Relaxed structures: P63/mmc MoSe2(0001) on P-4m2 AlGaAs2(112) [zincblende (110)]

10 cells of MoSe2(0001) on 2 of AlGaAs2(112), with [1-100] along [1-10]; the film is strained by −1.4% and −3.2% in the plane and +1.5% along its normal. The learned potential PET-MAD placed the film on the substrate, for up to three pairs of terminations. DFT then relaxed up to 6 Å on each side of the interface, with the rest of the substrate held and the rest of the film rigid, and the same atoms of each slab alone.

The strained slab of P63/mmc MoSe2(0001) alone (40 Mo and 80 Se atoms), relaxed in r2SCAN+rVV10:
120
Lattice="5.6511 0 0 0 16.0131 0 0 0 38.4" pbc="T T F"
Se 2.638 0.659 7.517
Se 5.463 2.26 7.516
Se 2.638 3.862 7.518
Se 5.463 5.463 7.516
Se 2.638 7.064 7.517
Se 5.463 8.666 7.517
Se 2.638 10.267 7.517
Se 5.463 11.868 7.517
Se 2.638 13.47 7.517
Se 5.463 15.071 7.517
Mo 4.515 0.659 9.199
Mo 1.689 2.26 9.199
Mo 4.516 3.862 9.199
Mo 1.689 5.463 9.199
Mo 4.515 7.064 9.199
Mo 1.689 8.666 9.199
Mo 4.515 10.267 9.199
Mo 1.689 11.869 9.199
Mo 4.515 13.47 9.199
Mo 1.689 15.071 9.199
Se 2.638 0.659 10.88
Se 5.463 2.26 10.88
Se 2.638 3.862 10.879
Se 5.463 5.463 10.88
Se 2.638 7.064 10.88
Se 5.463 8.666 10.88
Se 2.638 10.267 10.88
Se 5.463 11.868 10.88
Se 2.638 13.47 10.88
Se 5.463 15.071 10.88
Se 0.792 0.657 14.153
Se 3.618 2.258 14.153
Se 0.792 3.86 14.153
Se 3.618 5.461 14.153
Se 0.792 7.062 14.153
Se 3.618 8.664 14.153
Se 0.792 10.265 14.153
Se 3.618 11.866 14.153
Se 0.792 13.467 14.153
Se 3.618 15.069 14.153
Mo 4.566 0.657 15.837
Mo 1.74 2.258 15.837
Mo 4.566 3.86 15.837
Mo 1.74 5.461 15.837
Mo 4.566 7.062 15.837
Mo 1.74 8.663 15.837
Mo 4.566 10.265 15.837
Mo 1.74 11.866 15.837
Mo 4.566 13.467 15.837
Mo 1.74 15.069 15.837
Se 0.792 0.658 17.521
Se 3.617 2.259 17.521
Se 0.792 3.86 17.521
Se 3.617 5.462 17.521
Se 0.792 7.063 17.521
Se 3.617 8.664 17.521
Se 0.792 10.265 17.521
Se 3.617 11.867 17.521
Se 0.792 13.468 17.521
Se 3.617 15.069 17.521
Se 4.558 0.657 20.812
Se 1.732 2.259 20.812
Se 4.558 3.86 20.812
Se 1.732 5.461 20.812
Se 4.558 7.063 20.812
Se 1.732 8.664 20.812
Se 4.558 10.265 20.812
Se 1.732 11.867 20.812
Se 4.558 13.468 20.812
Se 1.732 15.069 20.812
Mo 0.784 0.657 22.495
Mo 3.61 2.258 22.495
Mo 0.784 3.86 22.495
Mo 3.61 5.461 22.495
Mo 0.784 7.062 22.495
Mo 3.61 8.663 22.495
Mo 0.784 10.265 22.495
Mo 3.61 11.866 22.495
Mo 0.784 13.467 22.495
Mo 3.61 15.069 22.495
Se 4.559 0.656 24.179
Se 1.734 2.258 24.179
Se 4.559 3.859 24.179
Se 1.734 5.46 24.179
Se 4.559 7.062 24.179
Se 1.734 8.663 24.179
Se 4.559 10.264 24.179
Se 1.734 11.866 24.179
Se 4.559 13.467 24.179
Se 1.734 15.068 24.179
Se 0.807 0.66 27.48
Se 3.633 2.261 27.48
Se 0.807 3.862 27.48
Se 3.633 5.464 27.48
Se 0.807 7.065 27.48
Se 3.633 8.666 27.48
Se 0.807 10.268 27.48
Se 3.633 11.869 27.48
Se 0.807 13.47 27.48
Se 3.633 15.072 27.48
Mo 4.582 0.66 29.154
Mo 1.756 2.262 29.154
Mo 4.582 3.863 29.154
Mo 1.756 5.464 29.154
Mo 4.582 7.066 29.154
Mo 1.756 8.667 29.154
Mo 4.582 10.268 29.154
Mo 1.756 11.87 29.154
Mo 4.582 13.471 29.154
Mo 1.756 15.072 29.154
Se 0.809 0.661 30.834
Se 3.635 2.263 30.834
Se 0.809 3.864 30.834
Se 3.635 5.465 30.834
Se 0.809 7.067 30.834
Se 3.635 8.668 30.834
Se 0.809 10.269 30.834
Se 3.635 11.871 30.834
Se 0.809 13.472 30.834
Se 3.635 15.073 30.834
